Relaxed point defects in Mg3HgS4 (P-43m)

Each is one defect in a periodic cell, named by the atoms that it adds and removes. Nearby atoms may have rearranged, and its site needn't be the most stable one. Unless it was free, the lattice is the bulk crystal's, which may come from another functional.

P in place of one S atom (Hg6Mg18PS23, charge +1), relaxed in r2SCAN:
48
Lattice="-5.7237 -5.7237 5.7237 -5.7237 5.7237 5.7237 -5.7237 0 -11.4475" pbc="T T T"
S -7.225 -1.5 -9.873
S -7.383 1.441 -7.101
S -10.017 4.279 -7.118
Hg -5.587 0.102 -5.843
Mg -8.562 -2.687 -5.671
Mg -8.701 2.848 -5.629
S -6.963 -1.422 -4.336
S -10.019 1.413 -4.174
P -9.755 -3.744 -3.73
Mg -8.5 -0.114 -3.013
Mg -11.927 -2.936 -2.943
Mg -2.865 0.037 -2.934
Mg -5.732 2.812 -2.891
Mg -11.409 2.853 -2.796
S -9.723 -2.134 -2.143
S -4.148 -1.428 -1.465
S -7.23 1.403 -1.548
S -9.901 4.218 -1.478
S -12.987 1.538 -1.449
Hg -0.369 -0.17 -0.171
Mg -8.466 -2.965 -0.133
Hg -5.712 -0.003 -0.03
Mg -8.516 2.835 -0.038
Hg -11.795 0.334 0.359
S -9.913 -4.168 1.411
S -7.249 -1.473 1.394
S -12.979 -1.499 1.514
S -9.896 1.474 1.462
S -4.266 1.484 1.492
S -7.191 4.221 1.495
Mg -5.772 -2.806 2.815
Mg -8.575 -0.039 2.864
Mg -2.958 -0.013 2.894
Mg -5.734 2.848 2.889
Mg -11.332 2.913 2.876
Mg -14.224 0.051 3.013
S -7.248 -4.175 4.225
S -9.988 -1.521 4.186
S -4.317 -1.481 4.249
S -12.662 1.423 4.282
S -7.232 1.479 4.251
Mg -8.679 -2.846 5.715
Hg -5.761 -0.011 5.733
Hg -11.323 -0.093 5.815
Mg -8.595 2.839 5.751
S -7.406 -1.376 7.174
S -9.983 1.526 7.254
Mg -8.678 0.06 8.656

P in place of one S atom (Hg6Mg18PS23, charge +3), relaxed in r2SCAN:
48
Lattice="-5.7237 -5.7237 5.7237 -5.7237 5.7237 5.7237 -5.7237 0 -11.4475" pbc="T T T"
S -7.274 -1.536 -9.892
S -9.986 -1.54 -7.114
S -7.352 1.412 -7.149
Hg -5.508 0.263 -5.859
Mg -8.737 2.813 -5.714
Mg -8.389 -2.579 -5.616
S -6.905 -1.214 -4.325
S -10.043 1.468 -4.199
P -9.122 -3.492 -3.186
Mg -5.517 -2.671 -3.011
Mg -8.429 0.112 -3.024
Mg -2.862 0.075 -2.897
Mg -5.704 2.834 -2.905
Mg -11.517 2.789 -2.816
Mg -11.879 -2.777 -2.711
S -7.396 -4.07 -1.994
S -9.761 -1.802 -1.986
S -4.141 -1.44 -1.477
S -7.159 1.489 -1.503
S -13.05 1.502 -1.392
S -10.064 4.094 -1.375
Mg -8.459 -2.807 -0.043
Hg -5.647 0.025 -0.043
Mg -8.546 2.776 -0.009
Hg -11.769 0.329 0.351
S -9.839 -4.1 1.413
S -12.978 -1.558 1.434
S -7.128 -1.468 1.429
S -9.895 1.412 1.492
S -4.252 1.485 1.494
S -7.261 4.226 1.488
Mg -5.722 -2.85 2.881
Mg -8.508 -0.062 2.87
Mg -2.981 -0.05 2.881
Mg -5.767 2.797 2.856
Mg -14.327 -0.384 3.039
S -9.957 -1.516 4.192
S -4.293 4.234 4.228
S -7.205 -4.215 4.255
S -7.225 1.459 4.255
Hg -6.129 5.363 5.455
Mg -8.612 -2.889 5.738
Hg -5.728 0.008 5.7
Mg -8.609 2.809 5.721
Hg -11.164 -0.367 5.997
S -7.302 -1.418 7.185
S -10.026 1.484 7.193
Mg -8.661 0.04 8.614

P in place of one S atom (Hg6Mg18PS23, charge +2, atomic moments summing to 0.5 μB), relaxed in r2SCAN:
48
Lattice="-5.7237 -5.7237 5.7237 -5.7237 5.7237 5.7237 -5.7237 0 -11.4475" pbc="T T T"
S -7.221 -1.502 -9.887
S -7.346 1.417 -7.088
Hg -5.538 0.126 -5.793
Mg -8.482 -2.596 -5.724
Mg -8.709 2.846 -5.647
S -6.935 -1.404 -4.297
S -10.014 1.425 -4.183
P -9.505 -3.58 -3.554
Mg -8.43 0.001 -3.027
Mg -2.868 0.055 -2.928
Mg -11.925 -2.801 -2.751
Mg -11.448 2.819 -2.812
S -9.672 -2.029 -2.078
S -4.129 -1.426 -1.464
S -7.193 1.45 -1.524
S -13.012 1.511 -1.434
S -9.968 4.169 -1.445
Mg -8.396 -2.952 -0.046
Hg -5.677 0.005 -0.043
Mg -8.524 2.826 -0.017
Hg -11.781 0.359 0.383
S -9.903 -4.123 1.43
S -7.185 -1.46 1.423
S -13.007 -1.48 1.51
S -9.88 1.451 1.48
S -4.253 1.484 1.483
S -7.211 4.248 1.477
Mg -11.447 -2.859 2.849
Mg -5.736 -2.83 2.833
Mg -5.749 2.836 2.836
Mg -8.544 -0.053 2.877
Mg -2.948 -0.007 2.87
Mg -11.284 2.914 2.88
Mg -14.233 -0.077 3.117
S -7.225 -4.189 4.23
S -9.954 -1.516 4.207
S -12.702 1.437 4.235
S -7.231 1.496 4.241
S -4.297 -1.473 4.253
S -4.272 4.232 4.261
Hg -6.125 5.418 5.426
Mg -8.642 -2.861 5.731
Hg -5.747 0.04 5.686
Hg -11.32 -0.105 5.796
Mg -8.599 2.834 5.753
S -7.316 -1.4 7.171
S -9.985 1.504 7.232
Mg -8.667 0.036 8.613

P in place of one S atom (Hg12Mg36PS47, charge -1), relaxed in r2SCAN:
96
Lattice="5.7237 11.4475 5.7237 5.7237 5.7237 -11.4475 -5.7237 11.4475 -5.7237" pbc="T T T"
S 1.482 15.651 -12.914
Hg 0.004 17.194 -11.506
Mg 2.86 20.04 -11.464
Mg 2.867 14.298 -11.447
S 4.193 9.992 -9.964
S 1.483 12.937 -9.969
S -1.474 15.704 -9.991
S 4.246 15.686 -9.968
S 1.483 18.662 -9.975
S 4.242 21.418 -9.969
S 7.202 24.387 -9.965
Mg 5.696 8.613 -8.57
Mg 2.836 11.456 -8.579
Mg 0.006 14.328 -8.612
Mg 5.718 14.3 -8.59
Mg 2.866 17.179 -8.602
Mg 5.727 20.04 -8.591
Mg 2.862 22.904 -8.594
Mg 8.577 22.899 -8.592
Mg 5.697 25.787 -8.613
S -1.468 12.947 -7.26
S 4.188 7.223 -7.194
S 1.457 9.979 -7.199
S 7.193 10.005 -7.171
S 4.221 12.943 -7.206
S 1.488 15.702 -7.222
S 7.191 15.681 -7.213
S 4.237 18.663 -7.215
S 1.478 21.426 -7.213
S 7.202 21.417 -7.209
S 4.232 24.387 -7.215
Mg -2.843 14.339 -5.752
Mg 2.856 2.869 -5.727
Mg 2.838 8.605 -5.72
Hg -0.055 11.469 -5.721
Hg 5.724 11.48 -5.708
Mg 2.848 14.321 -5.723
Mg 8.593 14.322 -5.724
Hg 0.022 17.206 -5.732
Hg 5.738 17.186 -5.726
Mg 8.605 20.015 -5.748
Mg 2.865 20.051 -5.731
Hg 5.716 22.905 -5.733
Hg -5.514 11.664 -5.524
S -1.443 15.732 -4.259
S 9.957 15.691 -4.279
S 1.48 7.214 -4.244
S -1.466 9.927 -4.245
S 4.229 9.98 -4.238
S 1.474 12.938 -4.242
S 7.205 12.954 -4.225
S 4.234 15.701 -4.247
S 1.499 18.678 -4.243
S 7.208 18.663 -4.239
S 4.237 21.423 -4.246
P -4.129 13.05 -4.132
Mg 2.87 5.734 -2.891
Mg 0 8.573 -2.859
Mg 5.726 8.599 -2.878
Mg 2.847 11.455 -2.86
Mg -0.016 14.317 -2.867
Mg 5.716 14.326 -2.859
Mg 2.853 17.179 -2.862
Mg 8.606 17.154 -2.889
Mg -0.004 20.043 -2.858
Mg 5.718 20.041 -2.867
Mg -2.845 11.426 -2.847
Mg 2.833 22.88 -2.84
S 1.485 4.269 -1.533
S -1.485 7.198 -1.485
S 4.243 7.22 -1.507
S 1.481 9.961 -1.482
S -1.454 12.932 -1.456
S 4.231 12.94 -1.486
S 1.478 15.694 -1.482
S 7.199 15.698 -1.484
S -1.501 18.652 -1.5
S 4.229 18.664 -1.492
S 1.444 21.411 -1.493
Hg -0.002 5.684 -0.004
Mg 2.857 8.576 -0.008
Hg 0.018 11.467 0.014
Hg 5.722 11.463 0.013
Mg 2.856 14.316 0.004
Hg -0.006 17.198 -0.007
Hg 5.711 17.183 -0.007
Mg 2.831 20.061 -0.023
S 1.476 7.2 1.474
S 4.233 9.957 1.466
S 1.5 12.935 1.501
S 7.205 12.94 1.485
S 4.236 15.694 1.48
Mg 2.853 5.707 2.85
Mg 2.875 11.441 2.875
Mg 5.697 14.293 2.883
S 4.23 12.905 4.232

P in place of one S atom (Hg12Mg36PS47, atomic moments summing to 0.5 μB), relaxed in r2SCAN:
96
Lattice="5.7237 11.4475 5.7237 5.7237 5.7237 -11.4475 -5.7237 11.4475 -5.7237" pbc="T T T"
Hg 0.052 17.213 -16.89
P 1.485 18.75 -15.682
S 1.487 15.721 -12.988
Mg 2.86 14.334 -11.487
Hg 0.007 17.198 -11.484
Mg 2.85 20.034 -11.476
S 4.164 10.042 -10.013
S 1.473 12.969 -10
S -1.476 15.702 -9.994
S 4.237 15.7 -9.993
S 1.485 18.66 -9.978
S 4.235 21.403 -9.986
Mg 5.615 8.718 -8.6
Mg 2.821 11.494 -8.598
Mg 0.007 14.336 -8.617
Mg 5.714 14.319 -8.608
Mg 2.866 17.177 -8.602
Mg 8.605 17.169 -8.56
Mg 5.717 20.032 -8.597
Mg 2.861 22.885 -8.597
Mg 5.71 25.745 -8.597
S 4.224 7.22 -7.234
S 1.488 9.967 -7.224
S 7.183 9.989 -7.209
S -1.458 12.94 -7.234
S 4.228 12.948 -7.223
S 1.482 15.704 -7.216
S 7.186 15.688 -7.218
S 9.987 18.609 -7.159
S 4.231 18.663 -7.212
S 1.479 21.416 -7.209
S 7.191 21.409 -7.213
S 4.23 24.37 -7.21
Mg 8.549 14.286 -5.751
Mg 2.855 8.583 -5.731
Hg 0.026 11.466 -5.743
Hg 5.706 11.474 -5.717
Mg 2.864 14.325 -5.731
Mg -2.691 14.416 -5.743
Hg 5.723 17.185 -5.729
Hg 0.064 17.255 -5.743
Mg 8.58 20.018 -5.748
Mg 2.869 20.052 -5.724
Hg 5.712 22.891 -5.723
S -1.418 9.904 -4.3
S 4.235 9.962 -4.253
S 1.5 7.184 -4.249
S 1.496 12.938 -4.244
S 7.195 12.927 -4.232
S 9.901 15.627 -4.24
S 4.241 15.693 -4.248
S -1.397 15.76 -4.218
S 1.51 18.693 -4.214
S 7.205 18.658 -4.24
S 4.233 21.425 -4.225
Mg 2.873 5.714 -2.87
Mg 0.031 8.561 -2.87
Mg 5.727 8.594 -2.876
Mg -2.744 11.38 -2.93
Mg 2.868 11.445 -2.866
Mg 0.029 14.317 -2.852
Mg 5.716 14.312 -2.861
Mg 2.864 17.164 -2.862
Mg 8.57 17.157 -2.868
Mg 5.718 20.031 -2.866
Mg 0 2.824 -2.812
Mg 0.001 20.062 -2.839
Mg 2.832 22.882 -2.829
S 1.507 4.231 -1.463
S -1.486 7.213 -1.507
S 4.24 7.216 -1.499
S 1.484 9.968 -1.491
S -1.481 12.929 -1.511
S 4.239 12.928 -1.485
S 1.5 15.688 -1.463
S 7.194 15.684 -1.475
S 4.242 18.645 -1.49
S -1.489 18.657 -1.492
S 1.445 21.437 -1.441
Hg 0.007 5.746 -0.012
Mg 2.869 8.597 -0.004
Hg 0.021 11.47 0.001
Hg 5.732 11.459 0.01
Mg 2.877 14.303 0.015
Mg 8.579 14.303 -0.001
Hg -0.006 17.183 -0.006
Hg 5.704 17.16 0.008
Mg 2.842 20.025 -0.032
S 1.489 7.216 1.475
S 4.244 9.97 1.481
S 1.498 12.929 1.498
S 7.214 12.933 1.498
S 4.257 15.664 1.513
S 1.488 18.65 1.483
Mg 2.859 5.731 2.859
Mg 2.859 17.158 2.858

Ag in place of one Hg atom (AgHg5Mg18S24, charge -3), relaxed in r2SCAN:
48
Lattice="-5.7237 -5.7237 5.7237 -5.7237 5.7237 5.7237 -5.7237 0 -11.4475" pbc="T T T"
S -7.124 -1.424 -9.958
Mg -8.493 0.022 -8.609
S -9.656 -1.564 -7.272
S -7.161 1.487 -7.142
Ag -11.413 -5.641 -5.702
Mg -8.516 -2.886 -5.679
Hg -5.737 -0.055 -5.741
Mg -8.693 2.823 -5.723
S -10.029 1.396 -4.323
S -9.908 -4.211 -4.2
S -7.146 -1.499 -4.173
S -13.011 -1.577 -3.947
Mg -11.415 2.817 -2.966
Mg -8.648 0.034 -2.941
Mg -5.751 2.84 -2.894
Mg -11.399 -2.885 -2.826
Mg -14.313 0.021 -2.764
Mg -2.828 -0.022 -2.846
S -7.18 -4.277 -1.504
S -9.9 -1.494 -1.465
S -4.291 -1.424 -1.461
S -7.242 1.478 -1.512
S -9.946 4.204 -1.493
S -15.691 -1.428 -1.43
S -12.837 1.48 -1.439
Mg -8.546 -2.898 -0.017
Hg -11.402 -0.029 0.001
Hg -5.71 0.097 0.043
Mg -8.579 2.842 0.012
S -7.189 -1.494 1.4
S -7.189 4.294 1.393
S -9.952 -4.259 1.472
S -12.941 -1.508 1.452
S -9.918 1.429 1.511
S -4.208 1.54 1.475
Mg -14.315 -0.014 2.831
Mg -11.387 2.829 2.894
Mg -5.672 2.992 2.864
Mg -5.728 -2.768 3.001
Mg -8.44 -0.024 2.985
S -7.333 1.847 4.106
S -7.215 -4.294 4.215
S -10.038 -1.508 4.209
Hg -6.564 -0.808 4.884
Mg -8.45 -2.78 5.696
Hg -11.325 0.065 5.753
Mg -8.55 2.997 5.782
S -9.944 1.547 7.248

Cu in place of one Mg atom (CuHg6Mg17S24, charge -1), relaxed in r2SCAN:
48
Lattice="-5.7237 -5.7237 5.7237 -5.7237 5.7237 5.7237 -5.7237 0 -11.4475" pbc="T T T"
Mg -8.535 0.034 -8.57
S -7.15 1.566 -7.28
Hg -5.819 0.051 -5.79
Mg -8.63 -2.869 -5.693
Hg -11.492 -0.063 -5.664
Mg -8.539 2.856 -5.749
S -9.958 1.495 -4.26
S -10.021 -4.162 -4.166
S -12.869 -1.544 -4.174
S -7.211 -1.482 -4.237
Mg -5.733 -2.864 -2.868
Cu -11.443 -2.847 -2.868
Mg -14.254 -0.03 -2.863
Mg -8.636 -0.03 -2.861
Mg -2.861 0.011 -2.861
Mg -11.448 2.859 -2.86
Mg -5.734 2.862 -2.864
S -10.018 -1.548 -1.552
S -7.211 -4.24 -1.476
S -15.678 -1.487 -1.49
S -4.24 -1.487 -1.484
S -12.935 1.493 -1.459
S -7.226 1.472 -1.485
S -9.972 4.244 -1.471
Hg -11.392 -0.066 -0.068
Mg -8.642 -2.856 -0.028
Hg -5.727 0.005 0.006
Mg -8.598 2.861 0.005
Hg -17.068 0.042 0.062
S -9.983 -4.252 1.483
S -12.935 -1.458 1.497
S -7.217 -1.499 1.471
S -9.97 1.476 1.489
S -4.234 1.484 1.479
S -7.203 4.241 1.482
Mg -14.357 0.032 2.849
Mg -5.712 -2.864 2.866
Mg -8.584 -0.004 2.863
Mg -5.714 2.861 2.867
S -7.185 -4.255 4.243
S -4.229 -1.462 4.226
S -7.2 1.478 4.237
S -9.946 -1.503 4.253
Hg -11.434 0.004 5.713
Mg -8.571 2.862 5.724
Mg -8.522 -2.858 5.756
S -9.943 1.471 7.211
S -7.196 4.247 7.196

Cu in place of one Mg atom (CuHg6Mg17S24, charge +1, atomic moments summing to 1.5 μB), relaxed in r2SCAN:
48
Lattice="-5.7237 -5.7237 5.7237 -5.7237 5.7237 5.7237 -5.7237 0 -11.4475" pbc="T T T"
S -7.21 -1.465 -9.945
S -7.158 1.605 -7.291
S -9.953 -1.472 -7.209
S -10.005 4.274 -7.156
Hg -5.664 0.046 -5.762
Mg -8.566 -2.835 -5.729
Hg -11.447 -0.056 -5.696
Mg -8.6 2.892 -5.717
S -7.164 -1.446 -4.293
S -9.972 1.472 -4.255
S -10.006 -4.126 -4.152
S -12.873 -1.583 -4.113
Cu -11.446 -2.893 -2.868
Mg -8.581 -0.015 -2.91
Mg -2.859 0.02 -2.861
Mg -11.447 2.86 -2.862
Mg -14.314 -0.013 -2.812
Mg -5.735 2.864 -2.838
S -10.021 -1.593 -1.609
S -7.163 -4.231 -1.502
S -4.222 -1.486 -1.494
S -12.919 1.473 -1.467
S -7.229 1.456 -1.497
S -9.956 4.255 -1.504
Mg -8.567 -2.889 -0.033
Hg -11.438 -0.057 -0.033
Hg -5.718 -0.009 -0.02
Mg -8.576 2.861 -0.011
S -9.952 1.434 1.439
S -9.967 -4.209 1.475
S -12.934 -1.47 1.486
S -7.212 -1.494 1.452
S -4.282 1.493 1.505
S -7.219 4.242 1.493
Mg -5.713 -2.856 2.839
Mg -2.87 0.035 2.846
Mg -11.412 2.863 2.824
Mg -14.293 0.031 2.879
Mg -8.584 -0.034 2.862
Mg -5.762 2.862 2.901
S -7.201 -4.206 4.253
S -9.954 -1.499 4.269
S -7.219 1.431 4.288
Hg -11.441 -0.01 5.738
Mg -8.592 2.859 5.739
Hg -5.773 -5.677 5.757
Mg -8.6 -2.886 5.762
S -9.942 1.459 7.224

Cu in place of one Mg atom (CuHg6Mg17S24, charge +3, atomic moments summing to 1.5 μB), relaxed in r2SCAN:
48
Lattice="-5.7237 -5.7237 5.7237 -5.7237 5.7237 5.7237 -5.7237 0 -11.4475" pbc="T T T"
S -7.241 -1.503 -9.882
S -7.265 1.596 -7.235
Mg -8.504 -2.638 -5.788
Hg -5.62 0.13 -5.845
Mg -8.712 2.886 -5.682
S -7.01 -1.42 -4.333
S -10.027 1.424 -4.229
S -12.992 -1.516 -4.148
S -9.709 -3.658 -3.685
Mg -8.456 0.029 -3.064
Mg -2.888 0.056 -2.919
Cu -11.798 -2.831 -2.843
Mg -11.447 2.83 -2.83
Mg -5.762 2.857 -2.845
S -9.695 -2.206 -2.206
S -4.139 -1.428 -1.45
S -7.246 1.428 -1.517
S -9.976 4.238 -1.489
S -12.991 1.489 -1.437
Mg -8.394 -3.036 0.025
Hg -5.711 -0.018 -0.048
Mg -8.555 2.86 -0.034
Hg -11.762 0.345 0.397
S -9.985 -4.157 1.432
S -7.214 -1.476 1.424
S -13.014 -1.477 1.507
S -9.887 1.474 1.48
S -4.304 1.487 1.477
S -7.24 4.239 1.491
Mg -5.72 -2.819 2.826
Mg -2.929 0.045 2.829
Mg -8.587 -0.072 2.872
Mg -5.799 2.806 2.862
Mg -11.288 2.934 2.877
Mg -14.206 -0.025 3.065
S -7.235 -4.163 4.212
S -9.977 -1.527 4.232
S -4.281 -1.426 4.244
S -12.705 1.456 4.24
S -7.272 1.431 4.29
S -4.34 4.225 4.273
Hg -6.183 5.441 5.434
Mg -8.658 -2.892 5.74
Hg -5.79 -0.03 5.729
Hg -11.349 -0.108 5.821
Mg -8.627 2.821 5.781
S -9.977 1.462 7.262
Mg -8.68 -0.007 8.67

Cu in place of one Mg atom (CuHg6Mg17S24, charge -3), relaxed in r2SCAN:
48
Lattice="-5.7237 -5.7237 5.7237 -5.7237 5.7237 5.7237 -5.7237 0 -11.4475" pbc="T T T"
Mg -8.532 0.031 -8.495
S -9.913 -1.535 -7.196
S -7.144 1.554 -7.199
Mg -8.612 -2.93 -5.674
Hg -5.822 0.09 -5.668
Mg -8.569 2.842 -5.71
Hg -11.403 -5.632 -5.635
S -10.049 1.459 -4.315
S -12.908 -1.601 -4.202
S -7.237 -1.514 -4.202
S -10.015 -4.183 -4.126
Cu -11.506 -2.883 -2.858
Mg -8.719 -0.03 -2.874
Mg -11.461 2.834 -2.853
Mg -14.259 -0.089 -2.847
Mg -2.973 0.028 -2.739
Mg -5.731 2.767 -2.749
S -4.134 -1.816 -1.582
S -10.039 -1.601 -1.575
S -7.559 1.597 -1.59
S -7.254 -4.291 -1.46
S -12.928 1.442 -1.458
S -15.696 -1.445 -1.399
S -10.074 4.278 -1.445
Hg -4.896 0.847 -0.838
Mg -8.552 -2.771 -0.005
Hg -11.38 -0.158 -0.045
Mg -8.678 2.902 0.037
S -9.934 -4.195 1.429
S -7.119 -1.417 1.381
S -10.016 1.421 1.45
S -12.935 -1.495 1.53
S -1.496 -1.49 1.498
S -7.248 4.281 1.522
S -4.163 1.598 1.802
Mg -5.737 -2.797 2.786
Mg -8.508 -0.024 2.77
Mg -14.378 -0.021 2.883
Mg -11.482 2.76 2.868
Mg -5.756 2.91 2.945
S -7.123 -4.213 4.232
S -9.929 -1.407 4.229
S -7.173 1.419 4.257
Mg -8.658 -2.957 5.75
Hg -5.807 -0.168 5.733
Hg -11.443 -0.024 5.74
Mg -8.562 2.763 5.75
S -9.938 1.423 7.264

Cu in place of one Mg atom (CuHg6Mg17S24, atomic moments summing to 0.8 μB), relaxed in r2SCAN:
48
Lattice="-5.7237 -5.7237 5.7237 -5.7237 5.7237 5.7237 -5.7237 0 -11.4475" pbc="T T T"
S -7.187 -1.447 -9.959
Mg -8.538 0.082 -8.597
S -9.918 -1.444 -7.241
S -7.16 1.64 -7.238
S -9.987 4.251 -7.179
Mg -8.563 -2.842 -5.755
Hg -5.745 0.076 -5.767
Hg -11.415 -5.648 -5.688
Hg -11.465 -0.085 -5.697
Mg -8.604 2.886 -5.689
S -7.18 -1.466 -4.272
S -10.007 -4.089 -4.21
S -12.881 -1.618 -4.206
S -9.98 1.453 -4.241
Cu -11.447 -2.857 -2.863
Mg -8.627 -0.068 -2.873
Mg -2.86 -0.002 -2.861
Mg -11.447 2.862 -2.862
Mg -14.265 -0.068 -2.848
Mg -5.766 2.861 -2.848
S -7.185 -4.226 -1.474
S -10.011 -1.622 -1.517
S -4.227 -1.495 -1.478
S -7.253 1.445 -1.494
S -12.911 1.452 -1.482
S -9.978 4.273 -1.491
Mg -8.581 -2.887 0.024
Hg -11.417 -0.084 -0.03
Hg -5.727 -0.004 -0.014
Mg -8.601 2.864 -0.015
S -9.983 -4.235 1.508
S -7.195 -1.49 1.483
S -12.969 -1.441 1.517
S -9.967 1.453 1.459
S -4.261 1.496 1.476
S -7.214 4.232 1.478
Mg -5.681 -2.861 2.85
Mg -11.432 2.861 2.842
Mg -8.585 -0.011 2.863
Mg -14.351 0.081 2.871
Mg -5.741 2.858 2.883
S -7.187 -4.234 4.218
S -9.972 -1.495 4.241
S -7.203 1.45 4.271
Mg -8.587 -2.888 5.705
Hg -11.435 -0.003 5.733
Mg -8.566 2.863 5.744
S -9.917 1.446 7.222

Cu in place of one Mg atom (CuHg6Mg17S24, charge +2, atomic moments summing to 0.8 μB), loosely relaxed in r2SCAN:
48
Lattice="-5.7237 -5.7237 5.7237 -5.7237 5.7237 5.7237 -5.7237 0 -11.4475" pbc="T T T"
S -7.236 -1.496 -9.88
S -7.24 1.623 -7.195
Hg -5.667 0.159 -5.835
Mg -8.506 -2.627 -5.736
Mg -8.695 2.854 -5.661
S -7 -1.421 -4.294
S -10.032 1.407 -4.209
S -9.752 -3.629 -3.698
Mg -8.505 -0.038 -3.017
Cu -11.848 -2.735 -2.856
Mg -2.882 0.041 -2.915
Mg -5.762 2.843 -2.86
Mg -11.438 2.836 -2.819
S -9.749 -2.239 -2.123
S -7.26 1.42 -1.525
S -9.98 4.257 -1.483
S -4.146 -1.437 -1.444
S -13.006 1.502 -1.432
Mg -8.4 -3.058 -0.007
Hg -5.722 -0.01 -0.039
Mg -8.562 2.87 -0.048
Hg -11.776 0.34 0.389
S -9.961 -4.173 1.449
S -7.216 -1.495 1.419
S -13.027 -1.469 1.525
S -9.891 1.472 1.468
S -4.287 1.482 1.464
S -7.232 4.23 1.487
Mg -5.697 -2.814 2.829
Mg -5.774 2.812 2.85
Mg -8.577 -0.065 2.865
Mg -2.88 0.094 2.861
Mg -11.303 2.915 2.889
Mg -14.249 0.024 3.042
S -7.212 -4.184 4.202
S -9.979 -1.529 4.206
S -4.245 -1.417 4.235
S -12.693 1.42 4.246
S -7.256 1.457 4.26
S -4.309 4.216 4.277
Hg -6.149 5.435 5.441
Mg -8.657 -2.895 5.702
Hg -5.804 -0.04 5.708
Hg -11.334 -0.12 5.818
Mg -8.613 2.818 5.775
S -7.311 -1.509 7.202
S -9.962 1.46 7.263
Mg -8.643 -0.03 8.64

Li in place of one Hg atom (Hg5LiMg18S24, charge +1), relaxed in r2SCAN:
48
Lattice="-5.7237 -5.7237 5.7237 -5.7237 5.7237 5.7237 -5.7237 0 -11.4475" pbc="T T T"
S -7.325 1.481 -7.152
Mg -8.47 -2.93 -5.91
Hg -11.4 -0.003 -5.697
Hg -5.723 -0.025 -5.706
Mg -8.487 2.911 -5.545
S -7.259 -1.542 -4.303
S -9.948 1.503 -4.25
Mg -11.406 3.01 -2.994
Mg -5.732 -2.854 -2.896
Mg -8.57 -0.005 -2.906
Mg -2.868 0.013 -2.802
Mg -14.268 0.229 -2.83
Mg -5.614 2.753 -2.779
Mg -11.808 -2.556 -2.541
S -7.237 -4.24 -1.559
S -12.678 1.538 -1.572
S -9.948 4.332 -1.558
S -9.915 -1.542 -1.544
S -4.279 -1.493 -1.484
S -7.225 1.461 -1.477
S -15.387 -0.764 -0.766
Mg -8.628 2.911 -0.079
Mg -8.576 -2.908 0.002
Hg -5.751 -0.054 -0.002
Hg -11.319 0.036 -0.003
Li -0.43 0.015 0.02
S -15.382 0.741 0.732
S -7.266 4.294 1.435
S -9.948 -4.3 1.461
S -12.653 -1.552 1.511
S -7.255 -1.482 1.496
S -1.548 -1.427 1.47
S -9.908 1.522 1.487
S -4.297 1.491 1.547
Mg -6.133 2.567 2.59
Mg -14.136 -0.131 2.772
Mg -5.847 -2.895 2.926
Mg -2.935 -0.055 2.883
Mg -8.644 -0.039 2.901
S -7.268 -4.256 4.314
S -9.975 -1.496 4.308
S -4.301 -1.537 4.28
S -7.285 1.44 4.334
Hg -11.453 0.043 5.676
Mg -8.615 -2.887 5.763
Mg -8.653 2.902 5.793
S -10.06 1.51 7.239
S -7.323 -1.402 7.25

Li in place of one Hg atom (Hg5LiMg18S24, charge +2, atomic moments summing to 0.6 μB), relaxed in r2SCAN:
48
Lattice="-5.7237 -5.7237 5.7237 -5.7237 5.7237 5.7237 -5.7237 0 -11.4475" pbc="T T T"
S -7.34 1.473 -7.157
Mg -8.458 -2.872 -5.935
Hg -11.424 -0.001 -5.704
Hg -5.707 -0.005 -5.689
Mg -8.481 2.85 -5.51
S -7.256 -1.53 -4.305
S -9.969 1.484 -4.235
Mg -11.41 2.998 -2.98
Mg -5.732 -2.849 -2.899
Mg -8.568 -0.011 -2.901
Mg -14.258 0.255 -2.88
Mg -2.863 0.024 -2.797
Mg -5.618 2.763 -2.791
Mg -11.824 -2.541 -2.52
S -7.225 -4.241 -1.554
S -9.965 4.338 -1.555
S -9.902 -1.554 -1.54
S -4.275 -1.485 -1.49
S -12.68 1.522 -1.548
S -7.23 1.478 -1.485
S -15.321 -0.747 -0.749
Mg -8.629 2.928 -0.083
Mg -8.557 -2.911 0.013
Hg -5.776 -0.066 -0.04
Hg -11.264 0.034 -0.003
Li -0.474 -0.015 0.005
S -15.331 0.722 0.699
S -7.272 4.298 1.442
S -9.94 -4.288 1.467
S -12.655 -1.537 1.486
S -7.251 -1.468 1.499
S -1.541 -1.44 1.474
S -9.892 1.53 1.49
S -4.305 1.478 1.532
Mg -6.161 2.533 2.564
Mg -14.118 -0.154 2.821
Mg -5.856 -2.88 2.931
Mg -8.649 -0.051 2.912
Mg -2.945 -0.068 2.869
S -7.256 -4.249 4.325
S -9.991 -1.497 4.307
S -4.313 -1.526 4.279
S -7.301 1.44 4.34
Hg -11.451 0.023 5.7
Mg -8.628 -2.886 5.756
Mg -8.662 2.906 5.79
S -10.079 1.528 7.236
S -7.336 -1.408 7.251
